Relaxed structures: Pmmn Cu3Sn(021) on C2/m NbAs2(20-1)

2 cells of Cu3Sn(021) on 4 of NbAs2(20-1), with [100] along [1-32]; the film is strained by +1.7% and −2.2% in the plane and +0.5% along its normal. The learned potential PET-MAD placed the film on the substrate, for up to three pairs of terminations. DFT then relaxed up to 6 Å on each side of the interface, with the rest of the substrate held and the rest of the film rigid, and the same atoms of each slab alone.

The interface (48 As, 60 Cu, 24 Nb and 20 Sn atoms), relaxed in r2SCAN+rVV10:
152
Lattice="-5.1067 6.8586 0 -8.5113 -6.8586 0 0 0 38.4" pbc="T T F"
As -11.913 -0.672 7.213
As -8.508 -0.672 7.213
As -5.104 -0.672 7.213
As -1.699 -0.672 7.213
As -8.507 -4.484 7.41
As -10.209 2.375 7.41
As -6.805 2.375 7.41
As -3.4 2.375 7.41
Nb -10.213 -2.567 8.009
Nb -6.809 -2.567 8.009
Nb -3.404 -2.567 8.009
Nb -5.107 4.292 8.009
Nb -8.51 -6.582 9.097
Nb -10.213 0.276 9.097
Nb -6.808 0.276 9.097
Nb -3.404 0.276 9.097
As -6.809 -4.616 9.67
As -8.511 2.243 9.67
As -5.107 2.243 9.67
As -1.702 2.243 9.67
As -11.914 -1.724 9.919
As -8.509 -1.724 9.919
As -5.105 -1.724 9.919
As -6.807 5.135 9.919
As -10.213 -0.008 11.801
As -6.809 -0.008 11.801
As -3.404 -0.008 11.801
As -5.107 6.85 11.801
As -10.213 -3.943 12.023
As -6.809 -3.943 12.023
As -8.511 2.916 12.023
As -5.107 2.916 12.023
Nb -11.916 -1.983 12.623
Nb -8.511 -1.983 12.623
Nb -5.107 -1.983 12.623
Nb -6.809 4.876 12.623
Nb -11.916 0.846 13.723
Nb -8.511 0.846 13.723
Nb -5.107 0.846 13.723
Nb -1.702 0.846 13.723
As -8.511 -4.052 14.322
As -5.107 -4.052 14.322
As -6.809 2.806 14.322
As -3.404 2.806 14.322
As -10.207 -1.118 14.539
As -3.398 -1.118 14.537
As -5.103 5.732 14.528
As -6.804 -1.113 14.559
As -11.924 0.597 16.428
As -8.474 0.558 16.441
As -5.1 0.553 16.438
As -1.686 0.575 16.436
As -8.495 -3.365 16.686
As -5.083 -3.371 16.665
As -6.774 3.479 16.665
As -3.35 3.489 16.665
Nb -10.192 -1.377 17.24
Nb -3.383 -1.415 17.239
Nb -5.09 5.453 17.216
Nb -6.793 -1.424 17.308
Nb -10.199 1.422 18.34
Nb -6.79 1.431 18.346
Nb -8.523 -5.406 18.357
Nb -3.338 1.423 18.352
As -5.036 3.34 18.936
As -8.481 3.326 19.003
As -6.747 -3.572 19.111
As -10.195 -3.409 19.079
As -1.678 -0.625 19.13
As -5.053 -0.48 19.122
As -11.929 -0.446 19.068
As -8.531 -0.549 19.211
Cu -8.767 1.408 20.769
Cu -8.341 -3.71 20.921
Cu -6.154 -1.925 20.899
Cu -6.603 3.083 20.858
Cu -10.779 -0.134 21.132
Sn -1.962 1.495 21.1
Sn -4.342 4.826 21.219
Cu -4.036 -0.245 21.271
Cu -5.948 -4.496 21.419
Cu -1.682 -1.2 21.625
Cu -8.492 -1.146 21.631
Cu -7.997 -6.096 21.778
Sn -3.785 -2.835 21.812
Cu -10.426 -2.686 21.834
Sn -6.454 0.647 21.79
Cu -4.346 2.217 21.983
Sn -7.16 -2.802 23.266
Sn -9.694 0.728 23.319
Cu -5.74 3.904 23.26
Cu -9.295 -4.459 23.398
Cu -11.753 -0.974 23.41
Cu -3.006 0.507 23.39
Cu -5.069 -1.046 23.51
Cu -7.634 2.361 23.519
Cu -7.014 -5.356 24.056
Cu -9.517 -1.915 24.115
Sn -0.578 -0.253 24.085
Sn -3.176 3.243 24.13
Cu -4.761 -3.558 24.238
Cu -2.759 -1.95 24.171
Cu -7.343 -0.164 24.233
Cu -5.341 1.443 24.193
Cu -8.318 -3.689 25.648
Cu -6.097 -1.914 25.749
Cu -10.868 -0.225 25.654
Sn -3.969 -0.192 25.816
Cu -8.643 1.525 25.809
Cu -1.804 1.539 25.75
Sn -6.516 3.248 25.807
Cu -4.356 4.995 25.772
Cu -8.049 -6.221 26.493
Sn -5.922 -4.497 26.52
Cu -10.602 -2.792 26.493
Cu -3.809 -2.792 26.521
Sn -8.475 -1.067 26.52
Cu -6.362 0.637 26.521
Cu -1.526 -0.977 26.565
Cu -4.08 2.452 26.565
Sn -9.261 -4.454 28.112
Cu -5.17 -1.145 28.08
Sn -11.815 -1.025 28.112
Cu -2.841 0.705 28.078
Cu -7.723 2.284 28.08
Cu -5.394 4.135 28.078
Cu -7.117 -2.718 28.209
Cu -9.67 0.712 28.209
Cu -4.846 -3.636 28.827
Sn -2.699 -1.906 28.782
Cu -7.4 -0.207 28.827
Cu -0.556 -0.168 28.814
Sn -5.252 1.524 28.782
Cu -3.109 3.261 28.814
Cu -6.91 -5.314 28.891
Cu -9.463 -1.884 28.891
Cu -8.208 -3.584 30.447
Cu -10.761 -0.155 30.447
Cu -1.914 1.463 30.412
Cu -4.467 4.892 30.412
Cu -3.905 -0.138 30.471
Cu -6.459 3.292 30.471
Sn -6.073 -1.884 30.75
Sn -8.626 1.546 30.75
Cu -5.94 -4.492 30.978
Cu -8.493 -1.063 30.978
Cu -1.605 -1.03 30.987
Cu -4.158 2.399 30.987
Cu -3.645 -2.696 31.065
Cu -6.198 0.734 31.065
Sn -8.046 -6.198 31.336
Sn -10.6 -2.768 31.336

The strained slab of Pmmn Cu3Sn(021) alone (60 Cu and 20 Sn atoms), relaxed in r2SCAN+rVV10:
80
Lattice="-5.1067 6.8586 0 -8.5113 -6.8586 0 0 0 24" pbc="T T F"
Sn -1.807 1.499 6.802
Sn -4.36 4.928 6.801
Cu -6.242 -2.029 7.047
Cu -8.794 1.402 7.048
Cu -3.939 -0.228 7.135
Cu -6.493 3.201 7.136
Cu -8.244 -3.676 7.154
Cu -10.798 -0.246 7.154
Sn -3.808 -2.838 7.36
Sn -6.361 0.591 7.361
Cu -1.672 -1.135 7.638
Cu -4.227 2.294 7.639
Cu -7.943 -6.175 7.724
Cu -5.955 -4.567 7.663
Cu -10.496 -2.745 7.724
Cu -8.508 -1.138 7.664
Cu -2.964 0.594 9.201
Cu -5.517 4.024 9.201
Cu -9.307 -4.541 9.318
Sn -7.153 -2.79 9.347
Cu -11.86 -1.112 9.317
Cu -5.025 -1.079 9.293
Sn -9.707 0.64 9.347
Cu -7.579 2.35 9.293
Cu -2.759 -2.003 9.892
Cu -5.313 1.426 9.895
Cu -7.016 -5.409 10.026
Cu -4.699 -3.564 10.027
Cu -9.569 -1.979 10.027
Sn -0.611 -0.263 9.984
Cu -7.253 -0.136 10.027
Sn -3.164 3.167 9.985
Cu -8.35 -3.734 11.547
Cu -10.903 -0.304 11.546
Sn -3.957 -0.216 11.614
Sn -6.511 3.214 11.614
Cu -6.054 -1.911 11.668
Cu -8.608 1.519 11.668
Cu -1.823 1.501 11.684
Cu -4.376 4.93 11.684
Cu -8.04 -6.246 12.356
Sn -5.913 -4.522 12.383
Cu -10.594 -2.817 12.356
Cu -3.8 -2.817 12.384
Sn -8.467 -1.093 12.383
Cu -1.518 -1.003 12.428
Cu -6.354 0.612 12.384
Cu -4.071 2.427 12.428
Cu -5.161 -1.17 13.943
Cu -2.832 0.68 13.941
Cu -7.715 2.259 13.943
Cu -5.386 4.109 13.941
Sn -9.253 -4.479 13.975
Sn -11.806 -1.05 13.975
Cu -7.108 -2.743 14.072
Cu -9.662 0.686 14.072
Sn -2.69 -1.931 14.645
Sn -5.244 1.498 14.645
Cu -4.838 -3.662 14.69
Cu -7.391 -0.232 14.69
Cu -0.547 -0.193 14.677
Cu -3.101 3.236 14.677
Cu -6.901 -5.339 14.754
Cu -9.454 -1.909 14.754
Cu -8.2 -3.609 16.31
Cu -10.753 -0.18 16.31
Cu -3.897 -0.163 16.335
Cu -1.905 1.438 16.275
Cu -6.45 3.266 16.335
Cu -4.458 4.867 16.275
Sn -6.064 -1.909 16.613
Sn -8.618 1.52 16.613
Cu -5.931 -4.517 16.841
Cu -8.484 -1.088 16.841
Cu -1.597 -1.055 16.85
Cu -4.15 2.374 16.85
Cu -3.636 -2.721 16.928
Cu -6.19 0.708 16.928
Sn -8.038 -6.223 17.199
Sn -10.591 -2.794 17.199
